Relaxed surfaces of Rb2Y2Ti3O10 (P21/c)

Miller indices refer to the conventional cell with roughly a = 15.6 Å, b = 5.4 Å, c = 5.4 Å, beta = 100.0°. A slab's termination, or an adsorbate's site, needn't be the most stable one. Unless it was free, the lattice is the bulk crystal's, which may come from another functional.

A (100) slab (20 O, 4 Rb, 6 Ti and 4 Y atoms), relaxed in r2SCAN:
34
Lattice="5.3588 0 0 0 5.4486 0 0 0 28.7353" pbc="T T F"
Rb 5.249 2.652 7.949
Rb 2.789 5.377 7.949
O 2.495 2.642 8.516
O 0.185 5.367 8.516
Ti 2.71 2.664 10.24
Ti 5.329 5.388 10.24
O 4.279 1.607 10.374
O 3.759 4.331 10.374
O 1.521 1.175 10.897
O 1.158 3.899 10.897
Y 0.069 2.427 12.258
Y 2.611 5.151 12.258
O 4.799 0.178 12.562
O 3.24 2.903 12.562
O 1.583 1.122 13.874
O 1.096 3.846 13.874
Ti 0 0 14.368
Ti 2.679 2.724 14.368
O 4.263 1.603 14.861
O 3.775 4.327 14.861
O 2.119 2.546 16.174
O 0.56 5.27 16.174
Y 2.748 0.297 16.477
Y 5.29 3.021 16.477
O 4.2 1.549 17.839
O 3.838 4.274 17.839
O 1.599 1.117 18.362
O 1.08 3.842 18.362
Ti 0.03 0.061 18.495
Ti 2.649 2.785 18.495
O 5.174 0.082 20.22
O 2.864 2.806 20.22
Rb 2.57 0.072 20.786
Rb 0.109 2.796 20.786

A (010) slab (40 O, 8 Rb, 12 Ti and 8 Y atoms), relaxed in r2SCAN with the first 28 atoms held:
68
Lattice="5.4486 0 0 -2.5736 15.3818 0 0 0 26.266" pbc="T T F"
O 0.329 13.576 11.235
O 2.8 5.854 11.598
Y 0.295 2.11 11.728
Rb 2.812 8.964 11.667
Ti 2.724 0 11.793
Ti 2.784 4.128 11.82
Ti 0.091 11.254 11.767
Rb 0.063 6.418 11.92
Y 2.58 13.272 11.858
O 0.075 9.528 11.988
O 2.546 1.806 12.351
O 1.13 3.991 12.886
O -1.454 14.89 12.887
O -1.396 11.913 12.957
O 1.328 11.913 13.309
O 3.854 3.991 13.38
O 1.27 14.89 13.379
O -0.178 1.806 13.915
Rb 2.787 6.418 14.346
O 2.799 9.528 14.278
Ti 0.06 4.128 14.446
Y -0.144 13.272 14.408
Ti 0 0 14.473
Y 3.019 2.11 14.538
Ti 2.816 11.254 14.499
Rb 0.088 8.964 14.599
O 0.076 5.854 14.668
O 3.053 13.576 15.031
O 3.752 3.532 8.001
O 1.244 11.93 8.15
Rb 0.062 9.333 8.355
O 1.044 15.353 8.357
O 0.432 1.767 8.493
Rb 2.714 6.116 8.588
O 2.798 9.671 8.755
O 0.019 5.522 8.924
Y 2.621 2.008 9.043
Ti 5.247 0.111 9.146
Ti -0.251 3.817 9.051
Y -0.009 13.405 9.118
Ti 2.648 11.354 9.165
O -2.27 13.671 9.18
O -0.975 11.523 10.143
O 1.625 0.365 10.313
O 1.489 3.456 10.291
O 4.193 3.364 10.613
O 4.46 0.403 10.82
O 1.788 11.416 10.794
O 1.735 0.403 15.446
O -0.936 11.416 15.472
O 1.469 3.364 15.653
O 4.35 0.365 15.953
O 4.214 3.456 15.975
O 1.75 11.523 16.123
Ti 2.522 0.111 17.12
Ti -0.076 11.354 17.101
Y 2.715 13.405 17.148
O 0.455 13.671 17.086
Y -0.104 2.008 17.223
Ti 2.473 3.817 17.215
O 2.744 5.522 17.342
O 0.074 9.671 17.511
Rb -0.01 6.116 17.678
O 3.157 1.767 17.773
Rb 2.787 9.333 17.911
O -1.68 15.353 17.909
O -1.481 11.93 18.116
O 1.027 3.532 18.265

A (11-2) slab (100 O, 20 Rb, 30 Ti and 20 Y atoms), relaxed in r2SCAN with the first 61 atoms held:
170
Lattice="12.023 0 0 -5.9432 15.3824 0 0 0 28.1918" pbc="T T F"
Y 6.087 2.112 11.938
O 1.926 3.993 11.917
O -4.022 14.893 11.948
O 7.498 3.995 12.141
O -4.059 11.917 12.057
O 5.663 13.58 12.092
O 1.639 11.918 12.217
O 1.551 14.895 12.171
Y 3.5 13.281 12.664
O 3.831 5.864 12.807
Rb 3.776 8.975 12.821
Ti -2.324 11.265 12.85
O -1.742 13.586 12.8
Ti 3.623 0.011 12.879
Ti 3.627 4.139 12.908
Rb -2.473 6.429 12.936
O 3.045 1.817 12.957
O -2.528 9.539 12.95
Y 9.826 2.122 13.093
O -0.336 3.486 13.541
O 11.775 0.509 13.586
O 5.828 11.409 13.616
O 7.663 1.823 13.665
O 5.362 3.487 13.7
O 5.325 0.511 13.809
O -0.623 11.411 13.84
Y -4.784 13.291 13.819
Rb 1.376 6.439 14.035
O 1.442 9.548 13.988
Ti 7.246 0.021 14.093
Ti 7.297 4.149 14.098
Ti 1.252 11.276 14.088
O 7.107 5.876 14.198
Rb 7.173 8.986 14.15
O 9.172 4.014 14.346
Y 1.31 2.134 14.366
O 3.224 14.914 14.376
O 3.187 11.938 14.486
O 0.886 13.601 14.52
O 2.721 4.016 14.569
O -3.138 11.939 14.645
O -3.226 14.916 14.599
Y -1.277 13.302 15.092
O -0.946 5.885 15.235
Rb -1.001 8.996 15.25
O 5.504 13.608 15.229
Ti 10.869 0.032 15.307
Ti -1.15 4.16 15.336
Ti 4.923 11.286 15.278
O 10.291 1.839 15.385
Rb 4.773 6.45 15.364
O 4.718 9.561 15.379
Y 5.049 2.144 15.522
O 6.998 0.53 16.015
O 6.91 3.507 15.969
O 1.051 11.43 16.044
O 2.886 1.845 16.093
O 0.585 3.508 16.128
O 0.548 0.532 16.238
Y 2.462 13.313 16.248
O 6.623 11.432 16.268
Rb 1.367 9.81 7.54
O 1.282 5.411 7.612
Ti 1.543 3.738 7.716
O 0.039 2.951 8.13
Rb -1.393 5.69 8.385
O 5.141 1.84 8.522
Y 7.387 1.895 8.57
O 3.432 11.545 8.649
O 9.218 0.402 8.788
O 9.111 3.299 8.765
O -0.97 9.708 8.833
O -2.882 11.767 8.766
O 2.803 3.326 8.933
O 4.623 5.448 8.899
Rb 4.952 9.322 8.971
O 2.85 0.21 9.206
Ti 4.798 3.793 9.29
Ti -1.208 11.377 9.315
Ti 4.636 0.094 9.372
Y 10.676 1.898 9.521
Y 4.753 13.108 9.453
O 0.739 15.24 9.527
O 6.649 3.756 9.558
O 0.716 11.85 9.608
O -1.385 13.654 9.682
O 6.16 14.873 9.784
O 6.494 11.931 9.852
Rb -3.453 9.144 10.007
Y -3.712 13.335 10.075
Rb 2.353 6.324 10.156
O 2.396 9.52 10.228
Ti 2.45 11.289 10.221
O 8.659 5.797 10.278
Ti 8.435 4.086 10.445
Ti 2.395 15.316 10.409
O 2.898 13.519 10.481
O 7.957 1.816 10.715
Y 2.518 1.953 10.72
O 0.373 1.956 11.104
O 4.407 3.444 11.111
O 4.522 0.598 11.18
O 10.233 3.455 11.208
O -1.439 11.357 11.173
Rb 6.116 6.342 11.325
O 4.236 11.505 11.258
O 10.117 0.443 11.441
O 6.241 9.496 11.441
Y 0.083 13.254 11.393
O -0.124 5.71 11.471
Rb 0.004 8.96 11.487
Ti 6.113 11.235 11.627
Ti 6.04 15.325 11.566
Ti 0.047 4.01 11.783
Ti 2.477 0.052 16.44
O -3.351 9.576 16.46
Ti -3.505 11.292 16.514
Ti 2.522 4.161 16.575
Rb 8.479 6.432 16.623
Rb 2.366 8.964 16.678
O -1.53 14.938 16.714
Y 8.43 2.182 16.849
O 4.382 4.041 16.785
O 2.279 5.895 16.768
O -1.598 11.941 16.907
O -3.875 13.601 16.909
O 10.003 4.056 17.012
O 4.128 11.954 17.051
O 4.115 14.789 17.122
Y 6.023 13.378 17.408
O 0.683 13.601 17.533
Ti 6.049 0.123 17.73
O 5.476 1.882 17.771
Ti 0.136 11.365 17.767
Y 0.103 2.405 18.038
Ti 5.996 4.157 17.965
O 6.113 5.921 17.989
O -0.053 9.656 17.968
Rb -0.085 6.462 18.131
Rb 6.432 8.993 18.058
O 2.133 3.393 18.311
O 2.543 0.311 18.43
O 7.852 0.335 18.501
O 9.938 1.909 18.629
O 7.779 3.611 18.565
O -3.705 11.495 18.553
Y -2.168 13.44 18.58
Ti 3.844 11.344 18.807
O 2.04 11.741 18.839
Ti 9.715 0.076 18.87
Ti 9.678 4.174 18.869
O 3.963 9.648 18.872
O 11.865 0.078 19.143
Y 3.713 2.213 19.183
Rb 3.555 6.211 19.221
O 9.378 5.846 19.277
O 5.574 12.095 19.335
O -0.616 3.951 19.36
O -0.57 12.136 19.424
O -0.646 14.992 19.378
O 5.039 3.918 19.549
Y 1.174 13.621 19.673
Ti 1.518 0 19.924
Rb -1.965 9.677 20.009
Ti 7.32 11.883 20.033
O 3.327 14.148 20.019
O -3.863 13.623 20.287
O 2.204 1.384 20.735
Rb 7.088 5.489 20.725
O 7.585 10.597 21.09

A (11-2) slab (100 O, 20 Rb, 30 Ti and 20 Y atoms), relaxed in r2SCAN with the first 64 atoms held:
170
Lattice="12.023 0 0 -5.9432 15.3824 0 0 0 28.6487" pbc="T T F"
Y -1.277 13.302 12.377
O -0.946 5.885 12.52
Rb -1.001 8.996 12.535
O 5.504 13.608 12.514
Ti 10.869 0.032 12.592
Ti -1.15 4.16 12.621
Rb 4.773 6.45 12.649
Ti 4.923 11.286 12.563
O 10.291 1.839 12.67
O 4.718 9.561 12.664
Y 5.049 2.144 12.807
O 6.998 0.53 13.3
O 6.91 3.507 13.254
O 1.051 11.43 13.33
O 2.886 1.845 13.379
O 0.585 3.508 13.413
O 0.548 0.532 13.523
Y 2.462 13.313 13.533
O 6.623 11.432 13.553
Rb 8.622 6.46 13.749
O -3.335 9.57 13.701
Ti 2.469 0.042 13.806
Ti 2.52 4.17 13.811
Ti -3.524 11.297 13.801
O 2.33 5.898 13.911
Rb 2.396 9.007 13.864
Y 8.556 2.155 14.08
O 4.395 4.035 14.059
O -1.553 14.935 14.09
O -1.59 11.959 14.199
O -3.891 13.623 14.234
O 9.967 4.037 14.283
O 4.02 14.937 14.313
O 4.109 11.96 14.359
Y 5.969 13.324 14.806
O 6.3 5.907 14.949
O 0.727 13.629 14.942
Ti 6.092 0.053 15.021
Ti 6.096 4.181 15.049
Rb 6.245 9.017 14.963
Ti 0.146 11.308 14.992
O 5.514 1.86 15.099
Rb -0.004 6.471 15.078
O -0.059 9.582 15.092
Y 0.272 2.165 15.235
O 2.222 0.551 15.728
O 2.133 3.528 15.683
O 10.132 1.866 15.807
O 7.831 3.529 15.842
O -3.725 11.451 15.758
O 7.794 0.553 15.951
O 1.846 11.453 15.982
Y -2.315 13.334 15.961
O 3.911 9.591 16.13
Ti 9.715 0.064 16.235
Ti 9.766 4.191 16.24
Rb 3.845 6.481 16.177
Ti 3.722 11.318 16.23
O 9.576 5.919 16.34
Rb -2.381 9.029 16.292
Y 3.779 2.176 16.508
O -0.382 4.057 16.488
O 5.693 14.957 16.518
O 5.657 11.98 16.628
O 0.559 2.037 8.188
Y 2.791 2.023 8.247
O -0.574 5.082 8.283
Rb 6.162 5.901 8.401
Rb 0.069 9.381 8.426
O 4.585 11.52 8.398
O -1.254 11.647 8.422
O 4.53 3.395 8.537
O 4.472 0.532 8.56
O 10.227 0.864 8.79
O 6.269 9.294 8.905
Ti 0.266 3.756 8.957
Ti 6.198 11.008 9.012
Ti 11.881 0.296 9.105
O 2.042 4.092 9.112
O -4.091 11.785 9.35
Y 0.026 13.201 9.264
O 5.753 13.885 9.334
O -4.032 15.345 9.277
Y 6.055 2.004 9.42
O 7.652 3.67 9.471
O 1.226 15.137 9.471
Rb 3.699 8.903 9.637
O 1.787 11.961 9.591
Rb -2.412 6.276 9.814
Ti -2.286 11.261 9.876
Y 3.841 12.899 9.915
O -2.248 9.519 10
Ti 3.601 0.032 10.135
O 3.987 5.905 10.064
Ti 3.749 4.187 10.182
O -1.937 13.588 10.224
O 3.136 1.962 10.398
Y 9.656 2.109 10.491
O -0.339 3.464 10.733
O 5.685 11.51 10.814
O -0.244 0.667 10.936
O 5.406 3.519 11.047
O -0.531 11.552 10.989
Y -4.666 13.318 10.951
Rb 1.345 6.366 11.065
O 1.44 9.505 11.138
O 5.258 0.496 11.207
O 7.614 1.823 11.19
Ti 7.33 4.153 11.267
O 7.166 5.897 11.26
Rb 7.371 8.888 11.322
Ti 1.309 11.239 11.322
Ti 1.35 15.355 11.283
O 3.259 14.909 11.602
Y 1.381 2.109 11.734
O 9.223 4.045 11.663
O 3.2 11.914 11.84
O 0.868 13.588 11.773
O 2.72 4.086 11.87
O -3.346 14.972 11.94
O -3.13 11.907 11.968
O 3.355 13.655 16.75
O 5.359 4.044 16.821
O -0.669 11.966 16.818
O -0.698 14.829 16.803
Y 1.221 13.395 17.145
O -4.089 13.596 17.259
Ti 7.382 11.353 17.443
Ti 1.238 0.184 17.486
O 0.689 1.895 17.549
Rb 7.055 6.662 17.503
Y 7.362 2.211 17.58
Ti 1.284 4.151 17.594
O 1.51 5.899 17.599
Rb 1.49 9.128 17.668
O 7.213 9.617 17.669
O 9.241 3.555 18.118
O 9.638 0.602 18.163
O 3.59 11.437 18.241
O 5.254 1.808 18.253
O 3.151 3.574 18.295
Y 5.139 13.404 18.327
O 3.108 0.274 18.373
O -2.86 11.592 18.539
Ti 4.949 4.088 18.621
Ti -0.978 11.562 18.624
Ti -1.002 15.347 18.554
Rb -0.878 6.411 18.942
O -0.848 9.857 18.914
O 1.068 15.301 18.877
O 0.909 12.088 19.012
O 4.757 5.741 19.069
O -5.405 14.948 19.13
O 0.422 3.956 19.209
O 6.673 12.067 19.155
Y 10.863 2.431 19.255
O 6.779 3.699 19.309
Y -3.628 13.546 19.347
Rb 4.998 9.384 19.372
O -1.351 13.657 19.356
Ti 2.797 15.318 19.64
Ti 8.507 4.47 19.692
O 8.544 6.214 19.65
Ti 2.61 11.847 19.725
Rb -3.29 9.138 20.009
O 3.462 13.588 19.953
Rb 2.369 5.412 20.442
O 9.865 3.878 20.633
O 9.355 1.157 20.659
O 2.843 10.526 20.756

A (110) slab (60 O, 12 Rb, 18 Ti and 12 Y atoms), relaxed in r2SCAN with the first 45 atoms held:
102
Lattice="5.4486 0 0 -2.5736 16.2886 0 0 0 30.9633" pbc="T T F"
Y 0.295 2.853 12.322
O 2.799 10.696 12.289
O 1.13 5.009 12.797
Rb 0.088 10.27 12.778
O -0.979 12.88 12.892
O 2.546 2.77 13.01
Ti 2.724 0.881 13.078
O 0.329 15.281 13.145
O 3.854 5.172 13.263
Rb 2.787 7.782 13.377
O 1.745 13.042 13.358
Y 2.58 15.199 13.833
O 0.076 7.355 13.866
Ti 0.06 5.652 14.225
O 1.119 0.777 14.272
Ti 0.091 13.264 14.411
O -0.178 3.285 14.487
O 3.844 0.939 14.737
Y 3.019 3.777 14.975
Rb 2.812 11.068 15.069
O 0.075 11.706 15.188
O -1.396 14.277 15.318
Ti 0 1.763 15.608
O 1.547 5.422 15.566
O 1.328 14.393 15.65
O 4.271 5.538 15.898
O 2.8 8.108 16.028
Rb 0.063 8.747 16.146
Y -0.144 16.038 16.241
O 1.605 2.587 16.479
O 0.178 0.241 16.729
Ti 2.784 6.551 16.805
O 4.329 2.749 16.943
Ti 2.816 14.162 16.991
O 2.799 12.459 17.35
Y 0.295 4.616 17.383
Rb 0.088 12.033 17.839
O 1.13 6.772 17.857
O -0.979 14.643 17.953
Ti 2.724 2.644 18.138
O 2.546 4.533 18.071
O 2.903 0.755 18.205
O 3.854 6.935 18.323
Rb 2.787 9.545 18.437
O 1.745 14.805 18.419
O 1.017 14.489 7.327
Rb 2.866 5.82 7.819
O 2.565 1.062 7.927
Ti 0.053 15.657 8.243
O 3.906 3.495 8.345
O 1.198 11.715 8.262
O 0.248 5.504 8.678
Y 2.313 13.593 8.836
O -1.506 15.167 9.211
Ti -0.1 3.925 9.284
O -0.092 1.661 9.648
Rb 2.776 9.368 9.597
Ti 0.139 11.515 9.657
Y 3.021 2.11 9.772
O 1.195 15.508 9.776
O 0.079 9.831 10.113
O -1.504 12.422 10.067
O 1.592 3.65 10.506
Ti -0.001 0.126 10.559
O 1.226 12.687 10.699
O 4.309 3.882 10.913
O 2.794 6.368 10.878
Rb 0.063 7.006 10.93
Y -0.265 14.411 11.256
O 1.688 0.684 11.399
Ti 2.755 4.845 11.713
O 3.019 14.707 11.66
O 4.412 0.934 11.999
Ti 2.814 12.417 11.973
Y 5.19 0.67 18.853
O 0.077 9.09 19.049
Ti 0.049 7.344 19.235
O 1.166 2.477 19.39
Ti 0.135 15.033 19.504
O -0.104 5.117 19.561
O 3.879 2.863 19.656
Y 3.14 5.277 20.038
O 0.074 13.521 20.383
O -1.347 16.092 20.375
O 1.661 7.075 20.536
Rb 2.8 13.118 20.529
O 1.346 16.161 20.631
Ti 0.006 3.436 20.818
Y 2.745 1.635 21.23
O -1.035 7.307 21.156
O 2.718 9.815 21.403
O 1.6 4.191 21.491
Rb 0.027 10.498 21.477
Ti 2.768 8.087 21.685
O 5.003 1.892 21.807
O 4.383 4.531 21.867
Ti 0.257 0.035 22.013
Y 0.503 6.025 22.177
O 2.766 14.83 22.822
O 1.743 0.647 22.853
O 1.928 7.453 23.129
Rb 0.134 14.477 23.408
